Relaxed structures from a DFT study of interstitial H near the interface of amorphous HfO2 on amorphous In2O3

They can include metastable forms and reference structures, such as a clean host or a free molecule. Learned potentials proposed many of the starting structures, and made any amorphous part.

A periodic cell (HHf40In52O158, charge -1), relaxed in r2SCAN:
251
Lattice="11 0 0 0 11 0 0 0 26.2338" pbc="T T T"
O 7.736 3.959 0.174
O 9.598 7.103 0.307
Hf 7.735 8.072 0.251
O 0.088 4.554 0.385
Hf 5.891 5.268 0.382
O 5.831 9.331 0.371
In 1.954 5.633 0.479
O 4.087 6.268 0.496
O 1.061 0.811 0.592
In 9.827 0.255 0.663
O 7.724 0.98 0.782
O 2.754 3.617 1.017
O 2.741 9.65 1.09
In 4.175 8.163 1.271
In 5.756 0.258 1.414
In 0.779 2.899 1.434
O 3.805 1.212 1.59
O 6.785 6.911 1.634
O 8.676 9.38 1.634
In 10.811 8.255 1.834
O 9.921 2.002 1.942
O 1.66 7.193 2.012
In 7.898 2.838 2.066
O 5.615 4.499 2.208
In 2.135 0.125 2.452
O 6.096 1.928 2.694
In 4.198 2.997 2.728
O 1.006 4.724 2.929
O 0.253 10.096 3.033
O 1.393 1.926 3.314
O 8.232 4.607 3.263
O 4.356 7.437 3.321
In 7.567 9.173 3.337
O 5.682 10.142 3.308
In 6.436 5.939 3.504
In 10.16 5.325 3.647
O 10.079 7.446 3.716
In 2.417 6.373 3.754
In 10.306 1.435 3.955
O 8.264 1.911 4.12
O 3.507 4.484 4.194
O 7.192 7.577 4.502
O 2.719 10.513 4.501
In 6.358 0.9 4.604
O 4.334 1.977 4.684
In 1.584 3.583 4.687
O 10.441 3.404 4.832
In 4.301 9.005 4.788
In 0.823 9.519 4.999
O 7.939 10.367 4.985
O 2.296 7.988 5.215
In 8.255 3.615 5.409
O 6.379 5.031 5.463
O 1.274 5.57 5.576
O 10.772 0.422 5.69
O 9.236 5.497 5.703
In 8.97 7.521 5.657
In 4.795 3.691 5.844
In 3.214 0.828 6.146
O 6.691 2.403 6.217
O 5.135 10.69 6.191
O 1.858 2.528 6.459
O 10.415 8.856 6.47
O 4.643 7.906 6.608
In 9.043 10.529 6.68
In 10.755 4.899 7.017
In 2.619 6.701 6.966
In 6.013 6.329 7.184
O 7.599 7.884 7.207
O 4.166 5.181 7.261
In 0.343 1.576 7.542
O 4.222 2.312 7.496
O 9.666 3.067 7.466
O 1.908 10.87 7.626
In 6.026 1.351 7.874
In 5.751 9.317 7.862
O 1.56 4.986 8.145
O 7.437 10.759 8.088
O 10.095 6.439 8.31
O 10.156 0.079 8.409
In 2.973 3.592 8.555
O 7.286 5.137 8.611
O 1.718 7.671 8.56
In 0.408 9.256 8.58
O 4.728 10.928 9.022
In 8.29 7.146 9.091
O 5.928 7.631 9.108
In 8.707 3.481 9.34
O 1.513 2.144 9.38
In 2.682 0.328 9.608
O 6.637 2.365 9.611
In 0.71 6.051 9.711
O 9.585 8.843 9.693
O 10.44 4.368 10.024
In 8.639 10.789 9.996
O 4.046 4.172 10.199
In 6.037 4.462 10.186
O 1.368 9.961 10.44
O 9.335 1.791 10.635
In 5.594 0.794 10.865
O 6.69 9.983 10.856
In 0.355 2.869 11.094
O 7.923 7.293 11.182
In 5.682 7.994 11.166
O 3.615 1.111 11.347
O 7.832 4.254 11.303
O 3.571 7.428 11.264
O 0.469 7.142 11.447
O 1.676 4.719 11.542
O 5.736 5.888 11.736
In 9.694 8.261 11.809
In 1.996 8.596 11.879
In 3.655 5.416 11.965
O 9.041 10.283 12.059
In 8.282 2.581 12.425
O 6.731 1.187 12.508
O 0.966 1.593 12.751
In 7.668 5.851 12.751
O 10.225 3.677 12.874
In 0.223 5.505 12.946
In 3.044 2.236 13.027
O 4.445 3.708 13.124
O 5.83 8.669 13.192
In 7.196 10.251 13.222
O 0.206 9.045 13.284
O 9.497 6.791 13.405
In 10.475 10.986 13.355
O 3.123 9.098 13.557
O 9.263 1.576 14.018
O 7.2 3.518 14.158
O 1.579 3.962 14.235
O 3.975 6.102 14.164
O 3.656 1.035 14.603
Hf 0.116 2.67 14.609
O 6.71 6.046 14.587
O 0.778 6.465 14.735
Hf 4.521 8.114 14.721
O 8.753 9.329 14.67
Hf 5.389 4.345 14.809
In 2.247 10.464 14.829
O 6.89 0.373 15.144
O 0.499 0.567 15.143
Hf 10.436 8.046 15.132
Hf 2.422 5.529 15.521
Hf 7.924 2.236 15.605
O 9.672 3.666 15.64
O 1.192 8.864 15.706
O 6.169 8.457 15.846
O 3.582 3.883 15.928
O 3.859 9.78 16.084
Hf 4.926 0.644 16.202
O 5.889 2.632 16.244
O 9.221 6.564 16.256
O 3.331 7.211 16.33
Hf 7.141 6.866 16.456
Hf 8.083 10.106 16.488
O 9.13 0.87 16.586
O 0.873 2.475 16.607
O 5.686 5.388 16.71
O 10.047 9.405 16.9
Hf 9.384 4.769 17.279
Hf 0.067 0.795 17.416
O 1.724 5.085 17.364
Hf 2.25 8.546 17.375
O 8.027 3.262 17.459
O 6.258 10.758 17.485
O 3.645 1.196 17.62
Hf 2.556 3.149 17.649
O 7.847 8.403 17.751
O 1.496 10.441 17.874
Hf 6.234 4.02 18.005
O 0.642 7.506 18.108
O 7.65 5.643 18.237
O 4.388 3.471 18.542
O 10.592 4.475 18.781
Hf 9.91 8.654 18.822
O 8.493 10.413 18.808
O 1.473 1.701 18.946
O 10.055 1.573 19.061
Hf 6.584 9.687 19.126
O 3.137 9.064 19.178
O 5.833 7.849 19.319
Hf 2.904 0.172 19.364
Hf 1.194 5.851 19.36
O 2.109 3.917 19.628
O 3.136 6.29 19.566
O 9.038 7.225 19.895
O 4.945 10.692 19.892
Hf 0.212 2.95 20.132
O 6.113 4.504 20.066
Hf 7.135 6.418 20.226
O 10.467 9.931 20.28
Hf 8.925 0.593 20.469
Hf 4.082 3.714 20.515
Hf 4.026 7.709 20.475
O 7.187 1.814 20.584
O 0.49 7.443 20.618
O 3.651 1.73 20.752
O 7.227 10.22 21.045
O 0.276 4.93 21.174
O 1.89 10.782 21.179
O 8.429 5.121 21.26
O 9.567 2.494 21.365
Hf 5.576 0.825 21.491
O 5.478 6.705 21.471
Hf 0.844 9.106 21.722
Hf 9.883 6.542 21.833
Hf 7.447 3.493 21.863
O 1.08 2.495 21.987
O 3.189 4.745 21.978
O 7.812 7.565 22.019
O 2.79 8.111 22.006
O 5.343 2.912 22.11
O 9.273 0.17 22.471
O 10.024 8.53 22.622
O 4.179 10.906 22.683
Hf 2.45 1.078 22.805
Hf 1.329 4.463 22.999
Hf 8.028 9.607 22.974
O 6.459 4.828 23.178
O 0.719 6.494 23.165
O 6.59 0.486 23.277
Hf 10.257 1.839 23.318
Hf 6.452 6.85 23.378
O 8.173 2.763 23.56
Hf 4.447 4.413 23.625
O 6.137 8.903 23.598
O 0.799 0.592 23.803
O 3.004 2.821 23.801
O 1.171 9.038 23.807
O 9.332 6.176 23.879
O 4.517 6.473 23.85
O 10.774 3.701 23.993
Hf 2.627 7.321 23.959
O 2.515 5.224 24.509
Hf 4.963 10.307 24.473
Hf 10.503 7.793 24.658
O 8.581 8.643 24.708
O 3.109 0.436 24.85
O 3.53 8.905 24.931
H 7.819 10.638 24.905
Hf 7.455 1.462 24.971
O 9.514 1.384 25.159
In 9.425 4.72 25.398
O 6.852 6.582 25.367
O 5.021 3.813 25.478
Hf 1.746 10.095 25.549
O 5.497 0.995 25.599
O 1.336 7.366 25.61
In 3.587 2.215 25.877
O 10.837 9.496 26.196

A periodic cell (HHf40In52O158, charge +1), relaxed in r2SCAN:
251
Lattice="11 0 0 0 11 0 0 0 26.2338" pbc="T T T"
O 10.95 9.55 0.04
Hf 7.717 8.104 0.185
O 5.852 9.489 0.248
Hf 5.489 5.517 0.298
O 9.557 7.22 0.297
O 10.98 4.625 0.386
In 10.155 0.415 0.532
O 1.212 0.973 0.54
In 1.779 5.769 0.609
O 3.837 6.513 0.569
O 7.796 0.612 0.74
O 2.727 3.75 1.013
H 7.992 10.678 1.038
O 2.862 9.722 1.127
In 5.609 0.344 1.385
In 0.775 3.038 1.493
In 4.368 8.318 1.489
O 3.754 1.339 1.613
O 6.429 7.233 1.636
O 8.556 9.343 1.668
O 9.893 2.044 1.863
In 10.687 8.387 1.911
In 7.923 2.997 2.082
O 5.605 4.621 2.076
O 1.476 7.31 2.116
In 2.131 0.191 2.464
O 6.138 2.006 2.549
In 4.205 3.123 2.69
O 0.993 4.809 2.901
O 8.268 4.875 2.933
O 0.179 10.259 3.034
O 5.571 10.161 3.204
O 1.348 1.989 3.304
In 7.432 9.175 3.366
In 6.464 5.974 3.452
O 4.257 7.493 3.453
In 10.14 5.405 3.649
In 2.345 6.479 3.81
O 10.01 7.537 3.771
In 10.255 1.463 3.906
O 8.224 2.1 4.076
O 3.487 4.531 4.176
In 6.338 0.988 4.549
O 7.133 7.583 4.542
O 2.654 10.588 4.496
O 4.377 2.02 4.616
O 10.41 3.458 4.741
In 1.556 3.64 4.681
In 4.202 9.064 4.888
O 7.898 10.5 4.895
In 0.759 9.621 5.028
O 2.212 8.084 5.298
O 6.421 5.005 5.403
In 8.3 3.597 5.59
O 1.25 5.62 5.566
O 10.679 0.498 5.679
O 9.224 5.516 5.686
In 8.944 7.544 5.684
In 4.793 3.729 5.816
In 3.198 0.886 6.131
O 6.693 2.376 6.234
O 5.079 10.692 6.152
O 1.824 2.563 6.434
O 10.345 8.928 6.474
O 4.596 7.921 6.665
In 8.963 10.578 6.662
In 10.751 4.968 7.046
In 2.618 6.753 7.009
O 4.172 5.206 7.227
In 6.01 6.344 7.156
O 7.564 7.905 7.204
O 4.205 2.349 7.449
O 9.622 3.12 7.416
In 0.324 1.589 7.533
O 1.869 10.904 7.596
In 5.987 1.368 7.89
In 5.705 9.33 7.907
O 1.575 5.04 8.13
O 7.384 10.763 8.074
O 10.084 6.499 8.31
O 10.103 0.119 8.393
In 2.961 3.613 8.544
O 7.282 5.141 8.583
O 1.689 7.714 8.587
In 0.353 9.28 8.582
O 4.688 10.956 9.01
In 8.26 7.171 9.099
O 5.93 7.626 9.12
In 8.688 3.483 9.346
O 1.501 2.167 9.354
In 2.645 0.341 9.605
O 6.618 2.376 9.615
In 0.712 6.073 9.723
O 9.549 8.869 9.696
O 10.458 4.353 9.936
In 8.607 10.805 10
O 4.04 4.187 10.18
In 6.032 4.482 10.176
O 1.33 9.983 10.445
O 9.324 1.803 10.63
O 6.662 9.996 10.833
In 5.567 0.806 10.882
In 0.35 2.887 11.083
O 7.915 7.303 11.19
O 3.561 7.421 11.25
In 5.668 7.993 11.175
O 3.588 1.12 11.343
O 7.836 4.261 11.293
O 1.659 4.738 11.519
O 0.453 7.157 11.453
O 5.731 5.887 11.736
In 9.684 8.271 11.816
In 1.994 8.602 11.863
In 3.65 5.41 11.963
O 9.029 10.287 12.063
In 8.278 2.585 12.43
O 6.731 1.184 12.509
O 0.959 1.595 12.733
In 7.67 5.856 12.742
O 10.229 3.681 12.861
In 0.224 5.509 12.948
In 3.039 2.23 13.045
O 4.453 3.694 13.112
O 5.832 8.666 13.196
In 7.195 10.248 13.224
In 10.502 0.001 13.309
O 0.208 9.051 13.293
O 9.501 6.788 13.407
O 3.123 9.065 13.554
O 9.275 1.569 14.013
O 7.209 3.496 14.167
O 1.605 3.934 14.218
O 3.977 6.081 14.162
O 3.656 1.007 14.603
Hf 0.127 2.659 14.602
O 6.711 6.028 14.575
O 0.784 6.435 14.745
Hf 4.529 8.09 14.719
O 8.736 9.281 14.675
Hf 5.4 4.322 14.798
In 2.248 10.424 14.828
O 6.9 0.355 15.145
O 0.509 0.548 15.131
Hf 10.443 8.03 15.119
Hf 2.434 5.507 15.523
Hf 7.944 2.211 15.609
O 9.692 3.649 15.645
O 1.203 8.823 15.723
O 3.596 3.854 15.929
O 6.177 8.424 15.854
O 3.867 9.751 16.085
Hf 4.934 0.619 16.189
O 5.908 2.606 16.256
O 9.241 6.538 16.273
O 3.351 7.178 16.339
Hf 7.156 6.832 16.439
Hf 8.085 10.071 16.473
O 9.141 0.83 16.585
O 0.896 2.45 16.604
O 5.708 5.356 16.706
O 10.056 9.378 16.892
Hf 9.41 4.743 17.288
Hf 0.095 0.754 17.383
O 1.75 5.059 17.378
Hf 2.28 8.518 17.383
O 8.052 3.234 17.468
O 6.257 10.71 17.474
O 3.671 1.171 17.625
Hf 2.582 3.119 17.639
O 7.847 8.363 17.765
O 1.538 10.413 17.863
Hf 6.25 3.982 17.994
O 0.672 7.483 18.15
O 7.658 5.612 18.247
O 4.408 3.445 18.557
O 10.619 4.446 18.799
Hf 9.914 8.603 18.787
O 8.487 10.368 18.816
O 1.504 1.66 18.949
O 10.09 1.536 19.033
Hf 6.581 9.654 19.109
O 3.167 9.014 19.217
Hf 2.926 0.14 19.354
Hf 1.226 5.812 19.372
O 5.853 7.814 19.389
O 2.135 3.874 19.643
O 3.18 6.219 19.601
O 9.095 7.154 19.901
O 4.967 10.709 19.881
Hf 0.249 2.91 20.119
O 6.156 4.446 20.09
Hf 7.17 6.38 20.208
O 10.517 9.858 20.235
Hf 8.951 0.572 20.413
Hf 4.093 3.667 20.521
Hf 4.049 7.641 20.516
O 7.215 1.766 20.579
O 0.552 7.372 20.683
O 3.677 1.688 20.777
O 7.183 10.208 21.058
O 0.302 4.882 21.205
O 1.95 10.727 21.21
O 9.59 2.466 21.329
O 8.441 5.11 21.31
Hf 5.618 0.754 21.493
O 5.506 6.619 21.542
Hf 0.871 9.07 21.715
Hf 7.452 3.458 21.807
Hf 9.927 6.499 21.837
O 1.095 2.429 21.994
O 3.208 4.7 22.005
O 7.829 7.567 21.988
O 5.378 2.825 22.143
O 2.821 8.02 22.062
O 9.35 0.085 22.359
O 10.039 8.492 22.64
O 4.295 10.895 22.722
Hf 2.501 1.028 22.811
Hf 8.072 9.512 22.868
Hf 1.334 4.416 23.033
Hf 10.274 1.749 23.234
O 6.49 4.723 23.223
O 0.641 6.42 23.259
Hf 6.547 6.741 23.384
O 6.821 0.262 23.533
O 8.202 2.699 23.487
Hf 4.465 4.352 23.625
O 6.211 8.769 23.684
O 0.85 0.567 23.827
O 2.987 2.795 23.824
O 1.188 9.008 23.803
O 9.195 6.259 23.916
O 10.753 3.608 23.998
Hf 2.664 7.269 24.006
O 4.625 6.378 24.054
O 2.512 5.212 24.516
Hf 5.084 10.281 24.532
Hf 10.497 7.853 24.68
O 8.623 8.996 24.797
O 3.196 0.396 24.866
O 3.572 8.881 24.893
O 9.407 1.086 24.988
Hf 7.479 1.681 25.051
In 9.396 4.674 25.292
O 4.955 3.863 25.535
O 6.938 6.469 25.455
Hf 1.878 10.014 25.534
O 5.533 1.122 25.603
O 1.324 7.428 25.616
In 3.465 2.243 25.889
O 7.908 3.426 26.182

A periodic cell (HHf40In52O158, charge +1), relaxed in r2SCAN:
251
Lattice="11 0 0 0 11 0 0 0 26.2338" pbc="T T T"
O 10.926 9.464 0.01
O 6.276 9.642 0.041
H 6.998 10.353 0.094
Hf 5.42 5.606 0.203
O 9.623 7.126 0.342
Hf 7.791 7.994 0.254
O 3.666 6.459 0.446
O 1.019 0.823 0.524
O 10.82 4.524 0.472
In 9.78 0.15 0.626
O 7.659 0.661 0.645
In 1.639 5.652 0.753
O 2.584 3.686 0.943
O 2.9 9.87 1.085
In 0.65 2.81 1.283
In 5.558 0.431 1.408
O 6.241 7.324 1.517
O 3.688 1.398 1.59
In 3.807 8.134 1.61
O 8.693 9.288 1.686
O 9.775 1.917 1.864
In 10.763 8.37 1.927
In 7.884 3.012 2.033
O 5.445 4.734 2.011
O 1.713 7.483 2.147
In 2.074 0.224 2.466
O 6.071 2.114 2.549
In 4.139 3.184 2.657
O 8.154 4.936 2.844
O 0.999 4.994 2.865
O 0.189 10.229 3.055
O 1.261 2.034 3.216
O 5.564 10.274 3.2
In 7.424 9.327 3.291
In 6.333 6.07 3.386
In 10.044 5.372 3.54
O 4.262 7.456 3.554
O 10.187 7.478 3.777
In 10.175 1.487 3.903
In 2.258 6.496 3.929
O 8.158 2.188 4.081
O 3.429 4.547 4.171
O 7.229 7.646 4.37
In 6.296 1.065 4.545
O 2.645 10.607 4.483
O 4.327 2.059 4.607
O 10.373 3.505 4.637
In 1.5 3.653 4.609
In 4.191 9.102 4.925
O 7.896 10.59 4.866
In 0.753 9.651 5.049
O 6.361 5.084 5.353
O 2.206 8.119 5.366
In 8.239 3.666 5.589
O 1.27 5.601 5.627
In 8.951 7.562 5.598
O 10.65 0.527 5.662
O 9.212 5.532 5.66
In 4.745 3.775 5.802
In 3.169 0.925 6.117
O 5.063 10.733 6.149
O 6.631 2.457 6.242
O 1.769 2.571 6.368
O 10.32 8.943 6.457
O 4.605 7.954 6.684
In 8.942 10.586 6.65
In 10.743 4.997 7.04
In 6.016 6.363 7.147
In 2.627 6.768 7.065
O 7.573 7.911 7.141
O 4.175 5.234 7.251
O 4.158 2.373 7.446
O 9.612 3.151 7.384
In 0.307 1.609 7.52
O 1.849 10.918 7.581
In 5.954 1.4 7.882
In 5.71 9.359 7.918
O 7.367 10.795 8.055
O 1.571 5.052 8.157
O 10.087 6.509 8.32
O 10.088 0.136 8.378
In 2.955 3.634 8.576
O 7.285 5.149 8.567
O 1.68 7.735 8.617
In 0.347 9.302 8.581
O 4.677 10.975 9.004
In 8.261 7.198 9.07
O 5.968 7.644 9.108
O 1.492 2.176 9.344
In 8.689 3.49 9.337
In 2.637 0.356 9.599
O 6.612 2.387 9.607
In 0.698 6.077 9.739
O 9.545 8.886 9.687
O 10.457 4.349 9.937
In 8.602 10.819 9.999
O 4.052 4.196 10.195
In 6.042 4.496 10.17
O 1.329 9.999 10.446
O 9.32 1.809 10.623
O 6.663 10.008 10.803
In 5.567 0.817 10.883
In 0.351 2.889 11.089
O 7.93 7.307 11.175
O 3.576 7.432 11.237
In 5.685 8.002 11.17
O 3.588 1.137 11.337
O 7.84 4.263 11.291
O 1.664 4.747 11.521
O 0.462 7.168 11.461
O 5.741 5.9 11.729
In 9.691 8.276 11.815
In 2.008 8.611 11.857
In 3.66 5.42 11.971
O 9.036 10.289 12.062
In 8.287 2.589 12.434
O 6.745 1.18 12.503
O 0.965 1.594 12.734
In 7.681 5.866 12.732
O 10.239 3.681 12.865
In 0.232 5.511 12.956
In 3.048 2.233 13.058
O 4.468 3.695 13.112
O 5.85 8.674 13.189
In 7.212 10.253 13.237
O 0.228 9.051 13.299
In 10.51 10.995 13.319
O 9.511 6.792 13.405
O 3.139 9.061 13.553
O 9.29 1.567 14.015
O 7.225 3.482 14.171
O 1.622 3.925 14.218
O 3.988 6.083 14.156
O 3.673 0.998 14.606
Hf 0.142 2.653 14.607
O 6.726 6.019 14.567
Hf 4.546 8.088 14.72
O 8.763 9.288 14.677
Hf 5.42 4.312 14.799
O 0.798 6.427 14.751
In 2.266 10.412 14.837
O 6.921 0.35 15.149
O 0.528 0.539 15.136
Hf 10.467 8.03 15.128
Hf 2.454 5.503 15.526
Hf 7.965 2.204 15.616
O 9.711 3.645 15.649
O 1.232 8.81 15.741
O 6.203 8.418 15.842
O 3.615 3.848 15.925
O 3.891 9.741 16.087
Hf 4.953 0.61 16.195
O 5.929 2.597 16.259
O 9.26 6.535 16.27
O 3.377 7.171 16.341
Hf 7.178 6.825 16.435
Hf 8.105 10.063 16.482
O 9.165 0.822 16.59
O 0.914 2.441 16.607
O 5.73 5.35 16.701
O 10.074 9.362 16.898
Hf 9.43 4.74 17.293
Hf 0.12 0.743 17.391
O 1.776 5.054 17.38
Hf 2.311 8.502 17.407
O 8.075 3.228 17.473
O 6.28 10.699 17.476
O 3.688 1.156 17.628
Hf 2.601 3.108 17.639
O 7.852 8.352 17.77
O 1.56 10.393 17.879
Hf 6.274 3.978 17.993
O 7.677 5.609 18.246
O 0.698 7.477 18.166
O 4.433 3.429 18.545
O 10.643 4.43 18.792
Hf 9.939 8.598 18.803
O 8.515 10.352 18.82
O 10.113 1.519 19.041
O 1.525 1.645 18.952
Hf 6.601 9.643 19.118
O 3.201 9 19.248
Hf 2.954 0.121 19.367
Hf 1.255 5.801 19.377
O 5.87 7.811 19.438
O 2.162 3.86 19.634
O 3.199 6.232 19.611
O 9.13 7.132 19.892
O 5.003 10.72 19.879
Hf 0.268 2.896 20.12
O 6.179 4.437 20.084
Hf 7.19 6.367 20.216
O 10.533 9.836 20.269
Hf 8.987 0.545 20.429
Hf 4.13 3.639 20.51
O 7.254 1.753 20.581
Hf 4.068 7.621 20.581
O 0.596 7.366 20.706
O 3.685 1.672 20.793
O 7.219 10.196 21.059
O 0.326 4.873 21.19
O 1.967 10.691 21.216
O 9.617 2.443 21.349
O 8.473 5.095 21.297
Hf 5.668 0.744 21.503
O 5.535 6.592 21.584
Hf 7.505 3.44 21.817
Hf 9.95 6.492 21.836
Hf 0.905 9.036 21.765
O 1.112 2.413 21.987
O 3.253 4.696 21.96
O 7.874 7.564 21.976
O 5.424 2.807 22.135
O 2.858 7.975 22.158
O 9.355 0.073 22.386
O 10.072 8.485 22.669
O 4.296 10.871 22.687
Hf 2.518 1.034 22.775
Hf 8.082 9.504 22.886
Hf 1.366 4.41 23.007
O 6.529 4.72 23.204
Hf 10.273 1.727 23.28
O 0.626 6.386 23.273
Hf 6.639 6.732 23.41
O 6.812 0.281 23.508
O 8.279 2.75 23.522
Hf 4.498 4.37 23.585
O 6.184 8.767 23.596
O 0.861 0.508 23.81
O 3.03 2.799 23.77
O 9.168 6.22 23.884
O 1.22 8.94 23.887
O 10.834 3.577 24.037
Hf 2.702 7.249 24.146
O 4.726 6.366 24.185
O 2.586 5.189 24.427
Hf 5.052 10.274 24.474
Hf 10.516 7.785 24.705
O 3.174 0.439 24.808
O 8.597 8.875 24.806
O 9.382 1.058 25.015
O 3.592 8.903 25.013
Hf 7.443 1.706 25.077
In 9.352 4.615 25.229
O 4.973 3.869 25.509
O 7.028 6.406 25.462
Hf 1.784 10.157 25.496
O 5.459 1.106 25.579
O 1.267 7.233 25.669
In 3.525 2.284 25.83
O 7.858 3.455 26.162

A periodic cell (HHf40In52O158, net moment 1 μB), relaxed in r2SCAN:
251
Lattice="11 0 0 0 11 0 0 0 26.2338" pbc="T T T"
O 10.881 9.491 -0.001
Hf 7.735 8.107 0.224
Hf 5.635 5.461 0.347
O 9.544 7.148 0.28
O 5.752 9.418 0.336
O 10.985 4.569 0.399
In 1.824 5.67 0.547
O 3.926 6.406 0.507
O 1.046 0.858 0.564
In 9.858 0.233 0.665
O 7.733 0.868 0.803
O 2.717 3.674 0.995
O 2.728 9.707 1.09
In 5.694 0.32 1.418
In 0.751 2.918 1.42
In 4.178 8.267 1.37
O 3.768 1.276 1.601
O 6.595 7.085 1.618
O 8.667 9.344 1.657
O 9.89 1.996 1.913
In 10.761 8.31 1.874
O 1.586 7.255 2.045
In 7.91 2.884 2.066
O 5.599 4.578 2.127
In 2.103 0.166 2.449
O 6.095 1.999 2.648
In 4.189 3.065 2.708
O 1.015 4.766 2.892
O 0.199 10.177 3.046
O 8.259 4.721 3.066
O 1.359 1.964 3.294
In 7.505 9.207 3.334
O 5.636 10.188 3.282
O 4.279 7.505 3.36
In 6.501 5.946 3.461
In 10.158 5.343 3.624
O 10.082 7.466 3.74
In 2.375 6.433 3.78
In 10.275 1.448 3.938
O 8.238 2.013 4.112
O 3.503 4.518 4.176
O 7.185 7.591 4.487
O 2.679 10.56 4.494
In 6.34 0.953 4.589
O 4.341 2.005 4.659
In 1.578 3.612 4.665
O 10.434 3.434 4.782
In 4.25 9.052 4.83
O 7.92 10.443 4.943
In 0.792 9.574 5.016
O 2.256 8.042 5.258
O 6.41 5.019 5.42
In 8.285 3.603 5.518
O 1.275 5.594 5.562
In 8.967 7.532 5.647
O 10.724 0.463 5.691
O 9.231 5.504 5.676
In 4.796 3.715 5.828
In 3.198 0.864 6.138
O 6.681 2.399 6.236
O 5.099 10.694 6.176
O 1.833 2.552 6.438
O 10.381 8.891 6.469
O 4.627 7.915 6.621
In 9.002 10.546 6.674
In 10.761 4.937 7.011
In 2.626 6.731 6.981
O 4.177 5.199 7.239
In 6.02 6.34 7.156
O 7.59 7.892 7.186
O 9.632 3.104 7.426
In 0.329 1.587 7.533
O 4.205 2.331 7.476
O 1.886 10.89 7.613
In 5.999 1.362 7.89
In 5.724 9.328 7.875
O 1.57 5.016 8.128
O 7.407 10.761 8.081
O 10.09 6.461 8.299
O 10.128 0.104 8.4
In 2.966 3.607 8.549
O 7.287 5.14 8.591
O 1.705 7.695 8.567
In 0.388 9.276 8.576
O 4.708 10.942 9.023
In 8.279 7.163 9.081
O 5.939 7.635 9.103
In 8.702 3.488 9.339
O 1.505 2.159 9.363
In 2.664 0.342 9.608
O 6.627 2.371 9.617
In 0.709 6.064 9.705
O 9.572 8.857 9.685
O 10.454 4.36 9.982
In 8.623 10.798 9.996
O 4.047 4.186 10.184
In 6.039 4.473 10.176
O 1.352 9.975 10.441
O 9.331 1.799 10.629
O 6.679 9.992 10.849
In 5.58 0.803 10.881
In 0.356 2.875 11.088
O 7.927 7.298 11.175
O 3.573 7.425 11.248
In 5.681 7.996 11.162
O 3.6 1.127 11.347
O 7.838 4.257 11.296
O 0.468 7.147 11.441
O 1.675 4.723 11.531
O 5.74 5.891 11.729
In 9.697 8.264 11.803
In 2.002 8.597 11.864
In 3.66 5.413 11.96
O 9.043 10.281 12.056
In 8.286 2.582 12.427
O 6.739 1.183 12.511
O 0.963 1.587 12.738
In 7.674 5.858 12.737
O 10.235 3.675 12.87
In 0.229 5.504 12.938
In 3.04 2.243 13.043
O 4.463 3.699 13.113
O 5.84 8.66 13.19
In 7.203 10.244 13.219
O 0.215 9.042 13.284
In 10.498 10.99 13.325
O 9.507 6.788 13.399
O 3.132 9.078 13.549
O 9.277 1.566 14.013
O 7.215 3.498 14.165
O 1.611 3.928 14.222
O 3.984 6.087 14.157
O 3.658 1.02 14.603
Hf 0.13 2.656 14.604
O 6.721 6.029 14.576
O 0.789 6.437 14.734
Hf 4.533 8.097 14.715
O 8.752 9.296 14.669
Hf 5.407 4.326 14.8
In 2.255 10.437 14.824
O 6.903 0.356 15.143
O 0.51 0.549 15.134
Hf 10.45 8.031 15.12
Hf 2.438 5.51 15.518
Hf 7.944 2.213 15.607
O 9.694 3.647 15.645
O 1.209 8.834 15.711
O 6.182 8.431 15.846
O 3.603 3.862 15.929
O 3.873 9.758 16.076
Hf 4.936 0.626 16.19
O 5.909 2.611 16.25
O 9.242 6.542 16.262
O 3.349 7.186 16.329
Hf 7.158 6.841 16.442
Hf 8.092 10.079 16.476
O 9.146 0.839 16.585
O 0.9 2.45 16.604
O 5.708 5.364 16.705
O 10.061 9.384 16.89
Hf 9.407 4.747 17.284
Hf 0.096 0.763 17.396
O 1.744 5.06 17.365
Hf 2.276 8.525 17.378
O 8.049 3.238 17.465
O 6.26 10.725 17.476
O 3.675 1.172 17.627
Hf 2.581 3.126 17.643
O 7.856 8.374 17.753
O 1.534 10.421 17.864
Hf 6.25 3.99 17.996
O 0.665 7.486 18.121
O 7.661 5.619 18.241
O 4.411 3.442 18.553
O 10.616 4.449 18.787
Hf 9.92 8.614 18.794
O 8.494 10.382 18.809
O 10.089 1.552 19.04
O 1.507 1.671 18.952
Hf 6.584 9.668 19.113
O 3.174 9.043 19.191
Hf 2.936 0.151 19.367
Hf 1.221 5.821 19.358
O 5.851 7.828 19.352
O 2.142 3.89 19.633
O 3.159 6.271 19.559
O 9.072 7.181 19.898
O 4.975 10.699 19.916
Hf 0.249 2.919 20.13
O 6.15 4.455 20.081
Hf 7.158 6.388 20.207
O 10.513 9.882 20.235
Hf 8.957 0.581 20.428
Hf 4.108 3.657 20.523
Hf 4.04 7.673 20.494
O 7.221 1.78 20.596
O 0.53 7.393 20.641
O 3.679 1.692 20.788
O 7.213 10.212 21.046
O 0.3 4.888 21.185
O 1.938 10.741 21.205
O 8.446 5.111 21.278
O 9.598 2.464 21.352
Hf 5.644 0.76 21.542
O 5.492 6.65 21.492
Hf 0.864 9.077 21.711
Hf 7.466 3.471 21.837
Hf 9.925 6.5 21.824
O 1.104 2.444 21.989
O 3.213 4.71 21.977
O 7.811 7.57 21.993
O 2.803 8.06 22.034
O 5.388 2.843 22.148
O 9.349 0.093 22.382
O 10.032 8.489 22.613
O 4.265 10.901 22.734
Hf 2.497 1.05 22.81
Hf 8.072 9.522 22.862
Hf 1.345 4.422 23.015
O 6.476 4.78 23.189
O 0.686 6.44 23.195
Hf 10.256 1.758 23.29
O 6.77 0.354 23.445
Hf 6.482 6.801 23.37
O 8.231 2.766 23.531
Hf 4.458 4.39 23.617
O 6.186 8.841 23.651
O 0.842 0.571 23.832
O 3.009 2.813 23.804
O 1.159 9.014 23.806
O 9.261 6.226 23.888
O 4.561 6.438 23.935
O 10.789 3.619 24.006
Hf 2.634 7.3 23.994
O 2.518 5.211 24.508
Hf 5.043 10.297 24.545
Hf 10.491 7.825 24.67
O 8.615 8.913 24.754
O 3.16 0.437 24.867
O 3.523 8.913 24.912
O 9.393 1.113 25.045
Hf 7.449 1.711 25.09
In 9.402 4.679 25.302
O 6.908 6.541 25.39
O 4.997 3.875 25.507
Hf 1.765 10.113 25.515
O 5.496 1.111 25.605
O 1.294 7.345 25.602
H 7.47 10.626 25.682
In 3.556 2.247 25.877
O 7.829 3.565 26.197
